Relaxed structures from a DFT study of these cases:
- an O vacancy with 2 N in place of 2 O beside it near the interface of amorphous HfO2 on amorphous InGa3Zn2O8
- an O vacancy near the interface of amorphous HfO2 on amorphous InGa3Zn2O8

They can include metastable forms and reference structures, such as a clean host or a free molecule. Learned potentials proposed many of the starting structures, and made any amorphous part.

A periodic cell (Ga30Hf40In10N2O157Zn20, charge +2, net moment 2 μB), relaxed in r2SCAN:
259
Lattice="11 0 0 0 11 0 0 0 25.96" pbc="T T T"
O 6.375 8.344 -0.002
Ga 0.891 4.82 0.246
O 0.649 1.311 0.37
Ga 1.857 9.32 0.564
O 4.568 5.706 0.735
O 4.325 10.979 0.669
O 0.636 7.97 0.795
O 3.512 8.439 0.921
Zn 4.802 1.878 1.011
O 10.295 5.799 0.983
In 9.746 2.436 1.093
O 7.698 9.963 1.335
Zn 7.295 0.854 1.725
O 1.872 5.499 1.715
O 7.22 5.86 1.716
Zn 7.127 7.963 1.802
In 9.798 9.843 1.835
O 1.048 10.343 1.919
Ga 1.421 1.293 2.115
Zn 5.765 4.567 2.124
Ga 4.537 9.766 2.106
O 3.179 2.021 2.176
O 6.253 2.61 2.159
Ga 0.539 6.768 2.297
O 9.1 7.798 2.307
O 0.617 3.046 2.361
O 9.345 0.872 2.479
Ga 8.928 5.588 2.541
In 3.494 6.773 2.475
O 8.916 3.709 2.565
Zn 2.678 3.832 2.718
O 5.272 8.075 2.861
O 5.787 0.054 3.003
O 1.723 7.863 3.186
O 4.278 4.916 3.389
O 3.354 10.158 3.47
O 10.61 5.797 3.584
Zn 4.072 0.997 3.699
Zn 7.595 2.838 3.652
Ga 1.506 9.678 3.721
Ga 0.202 4.067 3.881
O 1.178 0.767 4.035
O 10.33 9.662 3.99
O 8.181 6.083 4.274
In 10.096 0.812 4.51
In 9.107 7.96 4.475
Ga 6.771 10.661 4.485
O 1.931 4.279 4.57
Ga 5.497 7.901 4.709
O 7.145 8.899 4.694
O 8.031 1.005 4.94
O 3.494 6.927 4.878
O 10.265 2.97 5.024
O 6.631 3.578 5.098
Ga 3.492 5.078 5.163
O 3.701 1.959 5.257
Ga 7.227 5.217 5.538
O 1.65 9.412 5.599
O 5.897 6.452 5.723
O 5.897 0.255 5.995
In 1.917 1.223 5.984
Zn 5.087 2.896 6.128
Ga 2.798 8.106 6.08
O 4.608 8.74 6.339
O 9.772 7.93 6.445
O 10.816 0.346 6.57
Zn 0.036 9.353 6.698
Ga 7.458 1.145 6.773
Ga 10.475 3.418 6.79
O 4.098 4.518 6.829
Ga 4.766 10.418 7.142
O 1.092 2.663 7.267
O 10.513 5.173 7.263
O 7.913 5.257 7.277
O 3.061 0.075 7.429
Zn 5.696 7.287 7.405
O 6.298 2.353 7.576
O 9.094 2.356 7.553
Ga 9.092 6.682 7.61
O 2.061 7.544 7.677
O 8.311 10.796 7.802
Zn 0.948 5.997 8.065
Ga 9.917 0.683 8.207
O 7.41 7.714 8.252
In 7.683 3.644 8.635
Ga 4.237 4.695 8.719
O 0.413 9.863 8.704
O 5.774 10.47 8.671
Zn 1.892 2.569 8.928
O 4.57 6.706 8.866
Ga 7.445 9.479 8.892
Ga 2.217 10.375 8.912
Zn 5.445 1.573 9.21
O 10.193 6.975 9.17
O 3.8 2.92 9.253
O 2.407 5.487 9.385
Ga 2.886 7.455 9.405
O 6.002 4.649 9.599
O 3.486 9.237 9.61
O 1.995 0.816 10.011
O 9.899 1.072 10.045
Ga 10.735 8.686 10.022
O 7.17 2.076 10.061
In 6.289 6.671 10.209
O 8.943 9.359 10.164
O 8.828 4.222 10.384
O 0.977 3.2 10.532
O 6.393 8.865 10.536
Ga 9.54 5.928 10.623
O 1.405 7.819 10.592
Ga 4.858 9.96 10.732
O 4.859 0.788 10.88
Ga 8.289 1.005 11.038
Ga 1.726 4.847 11.003
Zn 0.508 0.366 11.096
O 8.117 6.871 11.203
In 3.308 2.031 11.333
Zn 7.074 3.532 11.475
N 0.013 5.399 11.633
In 10.242 3.039 11.736
Ga 7.939 8.796 11.69
O 3.225 4.089 11.808
O 0.089 9.57 11.839
O 4.999 6.743 11.862
O 7.67 10.726 12.199
O 8.333 2.294 12.472
Ga 1.208 8.093 12.5
O 4.489 9.523 12.481
Ga 4.473 5.177 12.551
O 10.76 1.143 12.68
O 5.971 4.118 12.864
O 2.553 0.995 12.963
O 2.254 6.475 12.953
O 10.649 7.322 13.204
Zn 5.606 8.117 13.18
O 0.688 3.545 13.364
O 7.537 8.254 13.407
Zn 10.142 10.357 13.366
Zn 3.344 10.334 13.708
Hf 0.457 5.505 13.764
Hf 7.134 0.695 14.051
Hf 1.132 1.745 14.188
O 2.026 8.732 14.176
O 5.391 1.879 14.423
O 4.213 5.284 14.443
Zn 8.59 7.038 14.404
N 9.532 5.365 14.695
O 8.731 10.569 14.673
Hf 3.169 7.039 14.79
Hf 5.557 3.866 14.928
O 4.926 7.998 14.998
O 0.385 10.917 15.093
O 5.992 10.6 15.325
O 7.976 1.995 15.379
O 10.522 2.303 15.4
O 1.585 5.782 15.413
O 2.485 2.346 15.569
O 3.155 10.649 15.637
O 7.086 4.746 15.767
Hf 9.05 3.728 15.916
Hf 9.608 0.703 16.092
Hf 4.513 1.088 16.147
O 7.868 7.607 16.266
Hf 1.454 9.56 16.252
Hf 6.169 8.853 16.484
O 10.897 7.9 16.646
O 4.797 3.241 16.669
O 2.651 7.722 16.7
O 0.135 4.169 16.99
Hf 1.938 3.077 17.33
Hf 0.959 6.272 17.288
O 5.438 7.16 17.54
O 10.319 10.326 17.467
O 5.898 1.09 17.622
Hf 7.031 5.8 17.633
O 8.694 4.466 17.665
O 7.628 9.78 17.743
O 9.343 1.829 17.833
Hf 9.196 8.448 17.756
O 3.382 1.725 18.019
O 2.13 10.052 18
O 2.369 4.896 18.142
O 5.042 9.613 18.07
O 0.816 1.918 18.526
Hf 3.737 8.038 18.519
Hf 5.28 2.77 18.742
O 6.098 4.609 18.84
O 8.29 6.894 18.768
Hf 10.194 3.634 18.892
O 10.843 5.733 18.953
O 1.703 7.47 19.044
Hf 10.121 0.463 19.198
Hf 6.472 10.916 19.249
Hf 2.754 0.39 19.453
O 10.211 8.416 19.532
O 6.956 2.04 19.764
O 3.893 6.464 19.828
O 4.695 0.891 20.049
Hf 1.821 5.616 20.084
O 8.447 10.747 20.088
O 8.904 4.478 20.207
O 3.299 9.41 20.153
O 0.787 10.836 20.22
O 0.792 3.88 20.356
O 9.863 2.079 20.471
O 4.355 3.463 20.456
Hf 9.509 6.442 20.479
Hf 0.96 8.79 20.589
O 6.21 9.73 20.973
O 2.417 1.652 21.118
Hf 7.701 3.18 21.257
Hf 4.721 5.309 21.348
O 0.451 6.781 21.324
O 8.14 7.671 21.337
Hf 0.573 2.236 21.563
O 6.692 4.892 21.805
Hf 8.175 9.608 21.828
O 2.668 5.538 21.887
Hf 4.427 9.027 21.926
Hf 4.277 2 22.027
O 10.358 9.447 21.956
O 5.354 7.167 22.094
O 2.321 8.424 22.191
O 9.169 5.649 22.44
O 6.284 2.122 22.492
O 4.249 10.951 22.535
Hf 7.298 6.647 22.946
O 8.736 2.794 22.958
O 4.304 3.955 22.96
O 0.495 3.448 23.134
O 0.495 0.903 23.234
Hf 1.657 6.772 23.181
O 7.296 8.665 23.508
O 8.74 10.735 23.504
Hf 10.723 10.133 23.792
Hf 9.677 4.373 23.909
O 3.204 1.706 24.031
O 0.327 8.179 24.004
O 4.336 8.915 24.045
Hf 7.143 2.169 24.413
O 5.854 5.918 24.458
O 3.152 6.356 24.454
O 0.341 5.769 24.556
Hf 3.95 10.855 24.582
O 6.106 0.281 24.67
Hf 1.302 2.182 24.677
O 8.547 6.468 24.708
Hf 4.181 4.457 24.869
O 1.951 10.254 24.957
O 8.064 3.88 25.099
Hf 7.539 9.95 25.169
O 5.459 2.965 25.417
Hf 4.707 7.434 25.375
O 10.706 3.479 25.537
O 2.36 3.807 25.512
Hf 10.204 7.333 25.453
O 9.645 9.397 25.555
Zn 7.238 5.448 25.827
O 8.24 1.234 25.881

A periodic cell (Ga30Hf40In10N2O157Zn20, charge +1, net moment 1 μB), relaxed in r2SCAN:
259
Lattice="11 0 0 0 11 0 0 0 25.96" pbc="T T T"
O 6.258 8.43 0.003
Ga 0.855 4.839 0.195
O 0.624 1.34 0.387
Ga 1.797 9.368 0.555
O 4.509 5.74 0.742
O 4.288 10.996 0.663
O 0.483 8.096 0.848
O 10.265 5.832 0.941
O 3.429 8.465 0.919
Zn 4.777 1.893 0.996
In 9.741 2.447 1.096
O 7.7 9.98 1.296
Zn 7.288 0.863 1.705
O 1.824 5.529 1.667
O 7.172 5.865 1.695
Zn 7.076 7.983 1.767
In 9.786 9.818 1.814
O 1.042 10.385 1.936
Ga 1.404 1.311 2.131
O 6.227 2.622 2.141
Zn 5.715 4.576 2.088
Ga 4.499 9.78 2.095
O 3.158 2.041 2.173
Ga 0.5 6.786 2.271
O 9.012 7.789 2.323
O 0.591 3.06 2.373
O 9.33 0.867 2.465
O 8.891 3.733 2.546
Ga 8.88 5.619 2.527
In 3.458 6.776 2.473
Zn 2.625 3.855 2.696
O 5.232 8.087 2.847
O 5.77 0.062 2.982
O 1.698 7.865 3.168
O 4.238 4.906 3.372
O 3.338 10.173 3.478
Zn 7.561 2.868 3.63
O 10.574 5.815 3.557
Zn 4.058 1.018 3.694
Ga 1.491 9.679 3.717
Ga 0.154 4.085 3.885
O 1.155 0.778 4.047
O 10.301 9.648 3.974
O 8.152 6.061 4.279
In 10.071 0.804 4.499
In 9.054 7.955 4.479
Ga 6.738 10.667 4.476
O 1.889 4.301 4.556
Ga 5.458 7.898 4.7
O 7.102 8.902 4.691
O 8.011 0.993 4.936
O 3.474 6.916 4.856
O 10.219 2.978 5.02
O 6.598 3.566 5.093
Ga 3.467 5.063 5.152
O 3.676 1.974 5.255
Ga 7.197 5.201 5.547
O 1.617 9.381 5.586
O 5.88 6.453 5.714
O 5.868 0.258 5.988
In 1.895 1.228 5.988
Ga 2.761 8.073 6.072
Zn 5.066 2.887 6.153
O 4.569 8.725 6.324
O 9.731 7.905 6.445
O 10.8 0.34 6.554
Zn 10.995 9.334 6.667
Ga 7.46 1.129 6.771
Ga 10.426 3.397 6.794
O 4.08 4.524 6.816
Ga 4.726 10.406 7.121
O 1.059 2.666 7.263
O 7.895 5.216 7.278
O 10.487 5.152 7.271
O 3.019 0.059 7.415
Zn 5.654 7.268 7.402
O 6.304 2.332 7.578
O 9.081 2.323 7.583
Ga 9.084 6.637 7.618
O 2.026 7.482 7.653
O 8.312 10.775 7.791
Zn 0.916 5.943 8.125
Ga 9.93 0.636 8.227
O 7.395 7.672 8.238
O 5.769 10.421 8.624
In 7.653 3.623 8.676
Ga 4.205 4.674 8.725
O 0.351 9.836 8.657
Zn 1.839 2.525 8.925
O 4.55 6.679 8.866
Ga 7.433 9.447 8.854
Ga 2.165 10.335 8.895
Zn 5.456 1.549 9.191
O 3.785 2.873 9.151
O 10.181 6.941 9.193
O 2.367 5.469 9.432
Ga 2.86 7.415 9.376
O 3.469 9.192 9.513
O 5.961 4.63 9.582
O 1.919 0.716 10.032
Ga 10.7 8.683 10.011
O 9.924 1.071 10.073
O 7.15 2.061 10.118
O 8.918 9.392 10.133
In 6.332 6.636 10.175
O 8.758 4.217 10.406
O 6.395 8.837 10.49
O 1.381 7.825 10.559
Ga 4.84 9.915 10.639
O 1.218 3.083 10.655
Ga 9.571 5.885 10.683
O 4.796 0.73 10.782
Ga 8.306 0.968 11.027
Ga 1.753 4.84 11.119
Zn 0.452 0.342 11.228
In 3.279 2.046 11.204
O 8.158 6.896 11.198
Zn 7.161 3.475 11.611
In 10.345 3.091 11.743
O 3.36 4.104 11.736
N 10.96 5.216 11.713
Ga 7.921 8.82 11.658
O 0.038 9.543 11.827
O 5.128 6.66 11.88
O 7.627 10.729 12.21
O 4.438 9.371 12.348
O 8.447 2.19 12.492
Ga 4.645 5.072 12.537
Ga 1.252 8.107 12.455
O 0.076 1.393 12.782
O 2.177 6.461 12.868
O 2.945 1.062 13
O 6.039 3.991 13.028
Zn 5.627 8.089 13.148
O 7.553 8.301 13.384
O 10.697 7.619 13.53
Zn 3.468 10.287 13.625
O 1.016 3.679 13.707
Hf 0.367 5.58 13.745
Zn 10.228 9.543 13.729
Hf 7.427 0.72 14.066
Hf 1.516 1.837 14.118
O 2.167 8.719 14.081
O 4.191 5.289 14.373
Zn 8.502 7.025 14.399
N 9.45 5.382 14.61
Hf 3.161 6.994 14.715
O 8.875 10.554 14.749
O 5.82 1.939 14.783
O 0.439 10.649 14.931
O 4.934 7.95 14.968
Hf 5.372 3.862 15.143
O 8.604 2.063 15.227
O 6.097 10.542 15.249
O 1.561 5.845 15.39
O 3.298 2.614 15.508
O 3.162 10.68 15.532
O 7.075 4.794 15.739
Hf 9.995 0.728 16.038
O 0.652 1.925 15.956
Hf 8.93 3.898 15.995
Hf 4.647 0.895 16.149
O 7.902 7.708 16.168
Hf 1.547 9.479 16.158
Hf 6.172 8.806 16.42
O 2.691 7.713 16.655
O 10.891 7.918 16.662
O 10.877 4.258 16.887
Hf 1.951 2.978 17.154
O 5.209 3.974 17.179
Hf 0.896 6.266 17.252
O 10.16 10.312 17.46
O 5.984 1.215 17.623
O 5.448 7.182 17.606
Hf 9.105 8.391 17.738
O 9.573 1.855 17.768
O 8.408 4.258 17.841
Hf 6.752 5.575 17.835
O 4.913 9.744 17.842
O 3.48 1.772 17.882
O 7.499 9.653 17.866
O 2.079 10.108 17.913
O 2.211 4.791 18.079
Hf 3.699 8.09 18.483
O 1.057 1.927 18.653
O 8.21 6.79 18.711
Hf 5.249 2.799 18.869
Hf 10.174 3.658 18.909
O 10.793 5.721 18.939
O 1.67 7.468 18.991
Hf 10.063 0.439 19.187
Hf 6.428 10.926 19.208
Hf 2.665 0.49 19.349
O 6.115 4.697 19.511
O 10.143 8.371 19.523
O 3.85 6.452 19.725
O 6.929 2.053 19.807
O 4.632 0.922 19.985
Hf 1.811 5.594 20.04
O 3.265 9.433 20.088
O 8.389 10.777 20.071
O 0.731 10.796 20.16
O 8.948 4.487 20.306
O 9.872 2.071 20.404
O 0.753 3.903 20.41
O 4.135 3.44 20.463
Hf 9.46 6.476 20.475
Hf 0.925 8.774 20.537
O 6.141 9.733 20.895
O 2.371 1.547 21.165
Hf 4.768 5.312 21.238
Hf 7.609 3.266 21.26
O 0.427 6.774 21.29
O 8.065 7.683 21.328
Hf 0.555 2.218 21.526
O 2.687 5.597 21.828
Hf 8.101 9.625 21.794
Hf 4.376 9.043 21.887
O 10.29 9.435 21.923
Hf 4.208 2.01 22.044
O 6.668 4.912 22.018
O 5.296 7.18 22.031
O 2.277 8.45 22.136
O 6.226 2.148 22.492
O 9.147 5.75 22.526
O 4.263 10.958 22.533
O 8.719 2.784 22.888
O 4.268 3.974 22.933
Hf 7.237 6.7 22.984
O 0.502 3.429 23.116
Hf 1.636 6.785 23.127
O 0.432 0.913 23.23
O 7.133 8.753 23.447
O 8.682 10.746 23.462
Hf 10.665 10.138 23.747
Hf 9.701 4.322 23.816
O 3.183 1.709 24.02
O 0.346 8.209 23.995
O 4.245 8.913 24.021
Hf 7.101 2.223 24.398
O 3.086 6.364 24.449
O 0.295 5.783 24.506
O 5.783 5.976 24.477
Hf 3.934 10.854 24.572
O 6.079 0.327 24.688
Hf 1.28 2.161 24.673
Hf 4.142 4.49 24.823
O 8.402 6.742 24.782
O 8.036 3.981 24.977
O 1.917 10.314 24.958
Hf 7.497 9.962 25.133
O 5.434 3.014 25.413
Hf 10.178 7.351 25.407
Hf 4.625 7.46 25.384
O 10.669 3.489 25.51
O 2.325 3.813 25.48
O 9.606 9.437 25.496
Zn 7.223 5.499 25.8
O 8.216 1.323 25.868

A periodic cell (Ga30Hf40In10N2O157Zn20, charge +3, net moment 1 μB), relaxed in r2SCAN:
259
Lattice="11 0 0 0 11 0 0 0 25.96" pbc="T T T"
O 6.363 8.349 -0.002
Ga 0.906 4.909 0.178
O 0.661 1.446 0.48
Ga 1.87 9.393 0.567
O 4.419 10.951 0.648
O 4.578 5.74 0.75
O 0.556 8.114 0.842
O 10.338 5.874 0.943
O 3.494 8.462 0.912
Zn 4.896 1.855 0.968
In 9.734 2.444 1.077
O 7.755 9.938 1.338
O 1.905 5.615 1.629
O 7.26 5.855 1.738
Zn 7.359 0.828 1.796
Zn 7.161 7.96 1.8
In 9.841 9.797 1.866
O 1.088 10.401 1.936
Zn 5.774 4.568 2.045
O 3.263 1.993 2.102
Ga 4.595 9.789 2.12
Ga 1.478 1.341 2.189
O 6.269 2.633 2.191
Zn 2.756 3.874 2.313
Ga 0.552 6.823 2.284
O 9.101 7.758 2.399
O 9.4 0.866 2.485
O 8.947 3.706 2.54
In 3.538 6.819 2.464
O 0.895 3.179 2.589
Ga 8.977 5.585 2.589
O 5.352 8.104 2.836
O 5.858 0.063 3.038
O 1.76 7.877 3.215
O 4.192 4.798 3.329
O 3.404 10.204 3.467
O 10.687 5.802 3.574
Zn 4.151 1.065 3.681
Zn 7.609 2.913 3.67
Ga 1.544 9.71 3.708
O 10.364 9.637 4.007
O 1.209 0.769 4.055
Ga 0.416 4.175 4.087
O 8.279 5.999 4.375
In 10.124 0.804 4.52
In 9.144 7.928 4.557
Ga 6.783 10.645 4.558
O 3.74 6.941 4.735
Ga 5.601 7.831 4.7
O 7.192 8.886 4.757
O 8.06 0.977 4.975
O 10.346 2.997 5.049
Ga 3.683 5.047 5.128
O 3.713 2.072 5.207
O 1.845 4.762 5.212
O 6.793 3.499 5.28
O 1.735 9.434 5.577
Ga 7.376 5.168 5.715
O 6.018 6.398 5.769
Ga 2.906 8.103 5.899
O 5.856 0.295 6.034
In 2.002 1.158 5.982
Zn 5.157 2.803 6.216
O 4.678 8.719 6.338
O 10.878 0.227 6.54
O 9.81 7.839 6.543
Zn 0.174 9.19 6.734
Ga 7.449 1.198 6.777
Ga 10.508 3.334 6.847
O 4.256 4.48 6.824
Zn 1.619 5.363 7.114
O 1.176 2.615 7.208
Ga 4.756 10.376 7.187
O 10.728 5.072 7.374
O 2.142 7.302 7.351
Zn 5.706 7.251 7.427
O 3.066 0.06 7.458
O 8.073 5.229 7.471
O 9.095 2.319 7.579
Ga 9.508 6.448 7.7
O 8.263 10.727 7.688
O 6.324 2.289 7.775
Ga 9.904 0.592 8.05
O 7.2 7.726 8.527
Ga 4.29 4.578 8.741
O 0.46 9.536 8.738
In 7.75 3.563 8.845
Ga 7.379 9.502 8.814
O 5.737 10.401 8.752
Zn 1.922 2.676 8.941
O 4.603 6.585 8.884
Ga 2.107 10.423 8.941
O 2.457 5.216 8.969
Ga 2.861 7.295 9.083
Zn 5.529 1.345 9.404
O 3.884 2.825 9.379
O 10.011 7.07 9.442
O 3.329 9.136 9.448
O 10.014 0.666 9.821
O 6.009 4.5 9.752
O 1.925 0.913 9.95
N 0.54 3.664 10.014
Ga 10.437 8.82 10.122
O 7.375 1.859 10.282
In 6.227 6.642 10.278
O 8.591 9.537 10.352
O 8.65 4.364 10.642
Ga 1.381 5.311 10.618
O 1.813 7.174 10.629
Ga 4.434 9.777 10.847
Ga 8.494 0.469 10.947
Ga 9.366 6.041 10.877
O 4.676 0.591 11.03
O 0.064 2.961 11.037
O 5.912 8.699 11.02
Zn 0.446 0.98 11.196
In 3.343 2.171 11.415
Zn 6.325 3.22 11.445
O 7.962 7.026 11.448
O 2.412 4.202 11.781
O 10.858 5.81 11.924
O 0.091 9.051 11.907
O 5.16 6.16 12.019
Ga 7.489 8.832 11.995
In 9.294 3.054 12.222
O 3.334 9.278 12.312
O 9.768 0.911 12.359
Ga 1.826 8.149 12.356
O 7.402 10.704 12.363
O 1.865 1.339 12.632
O 4.787 3.342 12.636
Ga 3.85 5.023 12.575
O 7.401 2.613 13.009
O 2.372 6.396 13.097
Zn 10.174 10.195 13.339
Zn 5.939 6.96 13.526
Hf 0.504 5.241 13.752
O 7.444 8.131 13.761
O 10.426 3.586 13.877
Zn 4.216 9.631 13.973
Hf 7.303 0.8 14.112
O 4.416 5.273 14.441
O 1.743 8.307 14.441
Hf 1.857 1.041 14.528
Zn 8.676 7.046 14.724
Hf 5.75 3.817 14.827
O 7.418 4.916 14.796
O 8.792 10.589 14.816
O 5.677 1.826 14.941
O 4.801 7.951 14.86
O 0.368 10.588 14.902
Hf 3.095 6.803 14.989
O 5.87 10.417 15.031
N 10.188 5.95 15.105
O 3.098 10.64 15.233
O 8.524 2.116 15.329
O 1.784 5.21 15.39
O 3.1 2.288 15.511
Hf 9.127 4.096 15.587
O 0.561 1.897 15.813
Hf 9.88 0.796 16.087
Hf 4.583 0.78 16.307
Hf 1.189 9.251 16.278
O 7.766 7.498 16.439
Hf 6.149 8.829 16.401
O 5.631 4.028 16.837
O 2.4 7.515 16.771
O 10.735 7.925 16.804
O 10.887 4.007 16.918
Hf 0.547 6.016 16.921
Hf 1.847 2.974 17.109
O 8.422 4.49 17.42
O 5.309 7.284 17.495
O 4.758 9.865 17.486
O 10.239 10.313 17.472
O 6.04 1.23 17.628
Hf 6.815 5.769 17.765
O 7.415 9.726 17.843
O 2.172 10.095 17.79
O 9.484 1.798 17.874
O 3.546 1.913 17.915
Hf 9.027 8.446 17.896
O 2.086 4.807 18.01
Hf 3.559 8.196 18.447
O 1.06 1.802 18.553
Hf 5.354 2.927 18.738
Hf 10.045 3.642 18.835
O 10.703 5.788 18.797
O 8.105 6.885 18.884
Hf 10.175 0.45 19.235
O 1.624 7.675 19.165
Hf 6.543 0.105 19.315
Hf 2.725 0.506 19.336
O 5.99 4.886 19.307
O 3.775 6.503 19.613
O 10.054 8.436 19.62
O 6.98 2.19 19.794
Hf 1.74 5.714 19.878
O 4.717 0.972 19.974
O 3.478 9.537 20.028
O 8.763 4.496 20.069
O 8.457 10.829 20.109
O 0.857 10.764 20.151
O 0.642 3.976 20.287
O 4.272 3.454 20.393
O 9.92 2.093 20.451
Hf 9.437 6.429 20.468
Hf 0.844 8.79 20.663
O 6.233 9.807 20.939
O 2.397 1.661 21.093
Hf 4.713 5.365 21.114
O 0.356 6.768 21.322
Hf 7.681 3.306 21.361
O 8.167 7.689 21.424
Hf 0.6 2.381 21.544
O 2.644 5.587 21.691
O 6.61 4.925 21.905
Hf 4.431 9.084 21.862
Hf 8.144 9.645 21.861
Hf 4.26 2.051 21.99
O 5.323 7.204 21.985
O 10.303 9.525 21.984
O 2.348 8.438 22.088
O 9.063 5.517 22.365
O 4.261 -0.001 22.512
O 6.275 2.171 22.493
O 4.253 4.002 22.87
Hf 7.233 6.659 22.941
O 8.756 2.794 22.99
Hf 1.696 6.764 23.076
O 0.537 3.518 23.162
O 0.457 0.981 23.252
O 7.217 8.712 23.503
O 8.698 10.787 23.521
Hf 10.706 10.202 23.802
Hf 9.675 4.407 23.924
O 3.214 1.76 24.024
O 0.418 8.25 23.977
O 4.299 8.944 24.022
Hf 7.162 2.177 24.417
O 3.169 6.353 24.384
O 0.359 5.821 24.485
O 5.848 5.952 24.472
O 8.589 6.5 24.647
Hf 3.976 10.894 24.558
O 6.114 0.316 24.653
Hf 1.319 2.201 24.703
Hf 4.201 4.474 24.769
O 1.947 10.389 24.991
O 8.072 3.911 25.11
Hf 7.524 9.959 25.177
O 5.48 3 25.391
Hf 10.252 7.385 25.389
Hf 4.68 7.471 25.366
O 2.389 3.847 25.536
O 9.629 9.411 25.504
O 10.722 3.533 25.554
Zn 7.279 5.509 25.828
O 8.229 1.256 25.92
